Relaxed structures from a DFT study of the aqueous half-reaction [RuF(H2O)5]³⁺ + e⁻ ⇌ [RuF(H2O)5]²⁺

They can include metastable forms and fragments. Learned potentials proposed many of the starting structures.

A dissolved species (1 F, 10 H, 5 O and 1 Ru atoms, charge +3, triplet), relaxed in B3LYP-D4 in a continuum of water:
17
pbc="F F F"
Ru -0.214 -0.154 -0.391
F -0.93 -0.713 -1.983
O -1.899 -0.713 0.558
O 1.473 0.391 -1.342
O -0.964 1.684 -0.646
O 0.557 0.461 1.383
O 0.567 -1.967 -0.057
H 0.736 1.417 1.489
H 0.212 -2.52 0.667
H 1.326 -0.032 1.734
H -1.843 -1.437 1.214
H 1.535 -2.096 -0.108
H 1.675 1.345 -1.419
H -1.679 1.997 -0.056
H 2.302 -0.076 -1.116
H -0.365 2.431 -0.844
H -2.486 -0.019 0.92

A dissolved species (1 F, 10 H, 5 O and 1 Ru atoms, charge +3, triplet), relaxed in B3LYP-D4 in a continuum of water:
17
pbc="F F F"
Ru -0.153 -0.016 -0.443
F -0.637 0.023 -2.21
O 1.376 1.228 -0.848
O 1.05 -1.583 -0.766
O -1.328 1.551 -0.035
O -1.679 -1.268 -0.056
O 0.376 -0.074 1.515
H -0.923 2.412 0.191
H -1.471 -2.168 0.264
H 0.257 0.743 2.039
H 1.252 -0.45 1.734
H 2.288 0.895 -0.73
H -2.444 -0.932 0.453
H 2.019 -1.471 -0.698
H -2.132 1.428 0.508
H 0.808 -2.462 -0.411
H 1.342 2.144 -0.506

A dissolved species (1 F, 10 H, 5 O and 1 Ru atoms, charge +3, triplet), relaxed in B3LYP-D4 in a continuum of water:
17
pbc="F F F"
Ru 0.098 -0.24 -0.395
F 0.525 -1.29 -1.835
O -0.375 0.938 1.185
O -1.784 -0.928 -0.39
O -0.446 1.244 -1.643
O 0.648 -1.73 0.844
O 1.953 0.503 -0.328
H 0.356 1.229 1.766
H -1.122 0.659 1.752
H -2.064 -1.566 0.297
H -2.524 -0.314 -0.57
H -1.395 1.467 -1.715
H 0.061 2.079 -1.611
H -0.039 -2.145 1.403
H 1.447 -1.605 1.394
H 2.107 1.441 -0.56
H 2.554 0.258 0.405

A dissolved species (1 F, 12 H, 6 O and 1 Ru atoms, charge +3, singlet), relaxed in B3LYP-D4 in a continuum of water:
20
pbc="F F F"
Ru 0 -0.111 -0.383
F 0.217 -1.221 -1.887
O -0.085 -0.503 1.66
O -1.503 0.754 -1.441
O -0.339 1.733 0.615
O 1.319 1.143 -1.288
O -1.557 -1.484 -0.112
O 1.83 -1.063 0.016
H 0.594 -0.038 2.19
H 0.028 -1.455 1.863
H -2.333 0.239 -1.489
H -1.724 1.682 -1.233
H -1.104 1.732 1.223
H 0.422 2.07 1.127
H 1.248 2.105 -1.134
H 2.263 0.893 -1.259
H -2.108 -1.351 0.683
H -1.27 -2.419 -0.099
H 1.746 -2.018 0.199
H 2.354 -0.687 0.749

A dissolved species (1 F, 10 H, 5 O and 1 Ru atoms, charge +3, singlet), relaxed in B3LYP-D4 in a continuum of water:
17
pbc="F F F"
Ru -0.341 0.023 -0.001
F -2.176 -0.191 -0.015
O -0.433 0.053 2.061
O -0.327 0.093 -2.064
O -0.535 1.951 0.004
O 1.608 0.263 0.013
O -0.078 -1.893 -0.011
H 0.439 -0.352 -2.477
H -0.742 -0.784 2.459
H -0.548 2.497 0.817
H -0.523 2.5 -0.807
H 2.151 0.381 -0.792
H 2.151 0.34 0.823
H 0.411 0.265 2.503
H -1.121 -0.288 -2.485
H 0.028 -2.435 0.798
H 0.036 -2.423 -0.827

A dissolved species (1 F, 12 H, 6 O and 1 Ru atoms, charge +3, singlet), relaxed in B3LYP-D4 in a continuum of water:
20
pbc="F F F"
Ru 0.006 -0.114 -0.383
F 0.277 -1.219 -1.881
O -0.06 -0.477 1.664
O -1.513 0.681 -1.471
O -0.441 1.716 0.593
O 1.295 1.188 -1.271
O -1.492 -1.547 -0.099
O 1.864 -1.009 0.026
H 0.603 0.021 2.185
H 0.083 -1.421 1.884
H -2.318 0.132 -1.538
H -1.777 1.6 -1.271
H 0.297 2.108 1.098
H -1.203 1.67 1.203
H 1.17 2.147 -1.141
H 2.249 0.989 -1.2
H -2.062 -1.412 0.682
H -1.163 -2.465 -0.049
H 1.808 -1.968 0.206
H 2.376 -0.622 0.762

A dissolved species with 12 outer waters (1 F, 34 H, 17 O and 1 Ru atoms, charge +3, triplet), relaxed in B3LYP-D4 in a continuum of water:
53
pbc="F F F"
Ru 0.235 -1.81 -0.542
F 0.839 -3.514 -1.053
O -0.399 -0.052 0.001
O -1.633 -2.527 -0.307
O -0.173 -1.381 -2.463
O 0.68 -2.253 1.39
O 2.115 -1.084 -0.751
H 0.164 0.595 0.566
H -1.274 0.351 -0.423
H -2.173 -2.194 0.525
H -2.215 -2.334 -1.092
H -1.138 -1.492 -2.682
H 0.089 -0.431 -2.828
H -0.024 -2.165 2.1
H 1.485 -1.747 1.718
H 2.28 -0.254 -1.308
H 2.552 -0.917 0.137
O 4.988 -0.824 3.215
H 4.873 -0.657 4.165
H 5.672 -0.194 2.938
O -2.818 -1.499 -2.443
H -2.949 -0.598 -2.063
H -3.555 -1.691 -3.043
O 0.384 0.871 -3.421
H -0.263 1.557 -3.136
H 1.243 1.108 -2.997
O -1.516 2.778 -2.623
H -1.144 3.574 -2.209
H -2.062 3.107 -3.355
O -3.025 -1.748 1.643
H -3.366 -0.834 1.513
H -2.404 -1.712 2.406
O -2.494 0.81 -1.036
H -2.293 1.636 -1.539
H -3.133 1.004 -0.31
O -0.971 -1.944 3.436
H -0.673 -1.194 3.979
H -0.999 -2.704 4.039
O 1.049 1.499 1.419
H 0.567 1.985 2.107
H 1.509 2.179 0.864
O 2.406 3.166 -0.239
H 3.216 3.543 0.141
H 1.917 3.923 -0.601
O 2.713 -0.672 1.763
H 2.278 0.204 1.868
H 3.539 -0.691 2.311
O 2.684 1.118 -2.023
H 3.553 1.127 -2.453
H 2.668 1.886 -1.397
O -4.072 0.816 1.168
H -5.038 0.807 1.069
H -3.895 1.476 1.858
